Relaxed structures: F-43m GaN(100) on P-4m2 HgCdTe2(001) [zincblende (100)]

4 cells of GaN(100) on 2 of HgCdTe2(001), with [01-1] along [110]; the film is strained by +2.5% and +2.5% in the plane and −2.7% along its normal. The learned potential PET-MAD placed the film on the substrate, for up to three pairs of terminations. DFT then relaxed up to 6 Å on each side of the interface, with the rest of the substrate held and the rest of the film rigid, and the same atoms of each slab alone.

The strained slab of F-43m GaN(100) alone (36 Ga and 36 N atoms), relaxed in r2SCAN+rVV10:
72
Lattice="4.6089 4.6089 0 -4.6089 4.6089 0 0 0 33.6" pbc="T T F"
N -0.106 2.371 6.883
N -0.106 6.981 6.883
Ga -0.994 1.371 8.074
Ga 0.894 3.259 8.074
Ga -0.994 5.98 8.075
Ga 0.894 7.868 8.075
N 2.247 2.313 9.151
N -0.048 4.626 9.151
N 4.56 4.626 9.151
N 2.248 6.922 9.15
Ga 1.111 1.154 10.247
Ga -1.219 3.483 10.238
Ga 3.39 3.483 10.238
Ga 1.11 5.763 10.247
N -0.056 2.32 11.33
N -2.357 4.622 11.342
N 2.252 4.622 11.341
N -0.056 6.929 11.331
Ga 1.093 3.467 12.421
Ga -1.202 5.78 12.421
Ga 3.407 5.78 12.421
Ga 1.093 8.076 12.421
N 2.249 2.319 13.51
N -0.055 4.623 13.51
N 4.554 4.623 13.51
N 2.25 6.928 13.51
Ga 1.097 1.167 14.604
Ga -1.207 3.471 14.604
Ga 3.402 3.471 14.604
Ga 1.097 5.776 14.604
N -0.055 2.319 15.697
N -2.359 4.623 15.697
N 2.249 4.623 15.697
N -0.055 6.928 15.697
Ga 1.097 3.471 16.791
Ga -1.207 5.776 16.791
Ga 3.402 5.776 16.791
Ga 1.097 8.08 16.791
N 2.249 2.319 17.885
N -0.055 4.623 17.885
N 4.554 4.623 17.885
N 2.25 6.928 17.885
Ga 1.097 1.167 18.979
Ga -1.207 3.471 18.979
Ga 3.402 3.471 18.979
Ga 1.097 5.776 18.979
N -0.055 2.319 20.073
N -2.359 4.623 20.073
N 2.249 4.623 20.073
N -0.055 6.928 20.073
Ga 1.097 3.471 21.167
Ga -1.207 5.776 21.167
Ga 3.402 5.776 21.167
Ga 1.097 8.08 21.167
N 2.251 2.32 22.274
N -0.055 4.622 22.256
N 4.554 4.622 22.256
N 2.251 6.929 22.274
Ga 1.082 1.153 23.342
Ga -1.193 3.487 23.344
Ga 3.416 3.487 23.344
Ga 1.082 5.762 23.342
N -0.056 2.317 24.448
N -2.361 4.627 24.448
N 2.248 4.627 24.448
N -0.056 6.926 24.448
Ga 1.301 3.265 25.507
Ga -1.413 5.979 25.515
Ga 3.196 5.979 25.515
Ga 1.301 7.874 25.507
N 2.262 2.335 26.71
N 2.262 6.944 26.71

The interface (8 Cd, 36 Ga, 8 Hg, 36 N and 16 Te atoms), relaxed in r2SCAN+rVV10:
104
Lattice="4.6089 4.6089 0 -4.6089 4.6089 0 0 0 57.6" pbc="T T F"
Hg 0.001 0.001 6.671
Te -0.002 2.632 6.789
Te 0.002 6.585 6.778
Cd -2.3 6.905 8.479
Cd 2.303 6.905 8.482
Te -2.317 4.601 10.113
Te 2.315 4.601 10.114
Hg 0 0 11.761
Hg 0 4.609 11.761
Te 0 2.304 13.407
Te 0 6.913 13.407
Cd -2.305 2.304 15.039
Cd 2.305 2.304 15.039
Te -2.304 4.609 16.67
Te 2.304 4.609 16.67
Hg 0 0 18.316
Hg 0 4.609 18.316
Te 0 2.304 19.962
Te 0 6.913 19.962
Cd -2.305 2.304 21.594
Cd 2.305 2.304 21.594
Te -2.304 4.609 23.226
Te 2.304 4.609 23.226
Hg 0 0 24.871
Hg 0 4.609 24.871
Te 0.142 2.311 26.533
Te 0.144 6.913 26.479
Cd -2.145 2.461 28.131
Cd -2.049 6.85 28.176
Te 2.023 4.607 29.635
Te -2.904 4.656 29.709
Hg 0.785 3.01 31.584
Ga -1.791 5.043 31.971
Ga 2.976 5.161 32.084
N 1.857 6.358 32.902
N -0.449 8.663 32.917
N -0.559 4.102 32.96
N -2.73 6.301 32.962
Ga -1.674 2.857 34.033
Ga -3.971 5.167 34.037
Ga 0.694 5.264 33.991
Ga -1.568 7.53 34.006
N -0.464 1.762 35.124
N 1.816 4.046 35.088
N -2.782 4.052 35.123
N -0.463 6.365 35.113
Ga 0.684 2.909 36.195
Ga -1.623 5.207 36.197
Ga 2.975 5.202 36.186
Ga 0.679 7.513 36.213
N -0.473 4.059 37.289
N -2.774 6.361 37.287
N 1.833 6.357 37.288
N -0.478 8.667 37.287
Ga -1.625 2.904 38.375
Ga -3.929 5.208 38.375
Ga 0.679 5.208 38.375
Ga -1.625 7.513 38.375
N -0.473 1.752 39.468
N -2.777 4.056 39.468
N 1.832 4.056 39.468
N -0.473 6.361 39.468
Ga 0.679 2.904 40.562
Ga -1.625 5.208 40.562
Ga 2.984 5.208 40.562
Ga 0.679 7.513 40.562
N -0.473 4.056 41.656
N -2.777 6.361 41.656
N 1.832 6.361 41.656
N -0.473 8.665 41.656
Ga -1.625 2.904 42.75
Ga -3.929 5.208 42.75
Ga 0.679 5.208 42.75
Ga -1.625 7.513 42.75
N -0.473 1.752 43.844
N -2.777 4.056 43.844
N 1.832 4.056 43.844
N -0.473 6.361 43.844
Ga 0.679 2.904 44.938
Ga -1.625 5.208 44.938
Ga 2.984 5.208 44.938
Ga 0.679 7.513 44.938
N -0.473 4.056 46.031
N -2.777 6.361 46.031
N 1.832 6.361 46.031
N -0.473 8.665 46.031
Ga -1.625 2.904 47.117
Ga -3.93 5.209 47.117
Ga 0.679 5.209 47.117
Ga -1.625 7.513 47.117
N -0.477 1.756 48.206
N -2.774 4.052 48.206
N 1.835 4.052 48.206
N -0.477 6.365 48.206
Ga 0.678 2.904 49.307
Ga -1.626 5.209 49.307
Ga 2.983 5.209 49.307
Ga 0.678 7.513 49.307
N -0.512 4.019 50.402
N -2.739 6.399 50.401
N 1.87 6.399 50.401
N -0.512 8.628 50.402
Ga -3.927 5.206 50.927
Ga 0.682 5.206 50.927

The strained slab of F-43m GaN(100) alone (36 Ga and 36 N atoms), relaxed in r2SCAN+rVV10:
72
Lattice="4.6089 4.6089 0 -4.6089 4.6089 0 0 0 32" pbc="T T F"
Ga -1.62 5.207 6.708
Ga 2.989 5.207 6.707
N -0.428 4.014 7.252
N -2.812 6.399 7.252
N 1.797 6.399 7.252
N -0.428 8.623 7.252
Ga -1.62 2.902 8.349
Ga -3.925 5.207 8.349
Ga 0.684 5.207 8.349
Ga -1.62 7.511 8.349
N -0.462 1.756 9.454
N -2.779 4.048 9.453
N 1.83 4.048 9.453
N -0.462 6.365 9.454
Ga 0.683 2.903 10.542
Ga -1.621 5.207 10.538
Ga 2.988 5.207 10.538
Ga 0.684 7.512 10.542
N -0.471 4.056 11.629
N -2.772 6.357 11.629
N 1.837 6.357 11.629
N -0.471 8.665 11.629
Ga -1.622 2.902 12.716
Ga -3.927 5.207 12.716
Ga 0.682 5.207 12.716
Ga -1.622 7.511 12.716
N -0.47 1.75 13.81
N -2.775 4.055 13.81
N 1.834 4.055 13.81
N -0.47 6.359 13.81
Ga 0.682 2.902 14.903
Ga -1.622 5.207 14.903
Ga 2.986 5.207 14.903
Ga 0.682 7.511 14.903
N -0.47 4.055 15.997
N -2.775 6.359 15.997
N 1.834 6.359 15.997
N -0.47 8.664 15.997
Ga -1.622 2.902 17.091
Ga -3.927 5.207 17.091
Ga 0.682 5.207 17.091
Ga -1.622 7.511 17.091
N -0.47 1.75 18.185
N -2.775 4.055 18.185
N 1.834 4.055 18.185
N -0.47 6.359 18.185
Ga 0.682 2.902 19.279
Ga -1.622 5.207 19.279
Ga 2.986 5.207 19.279
Ga 0.682 7.511 19.279
N -0.47 4.055 20.373
N -2.775 6.359 20.373
N 1.834 6.359 20.373
N -0.47 8.664 20.373
Ga -1.623 2.903 21.458
Ga -3.927 5.208 21.459
Ga 0.682 5.208 21.459
Ga -1.623 7.512 21.458
N -0.474 1.755 22.547
N -2.771 4.051 22.548
N 1.838 4.051 22.548
N -0.474 6.364 22.547
Ga 0.681 2.903 23.648
Ga -1.623 5.208 23.648
Ga 2.986 5.208 23.648
Ga 0.681 7.511 23.648
N -0.509 4.018 24.743
N -2.737 6.398 24.742
N 1.872 6.398 24.742
N -0.509 8.627 24.743
Ga -3.925 5.205 25.269
Ga 0.684 5.205 25.269
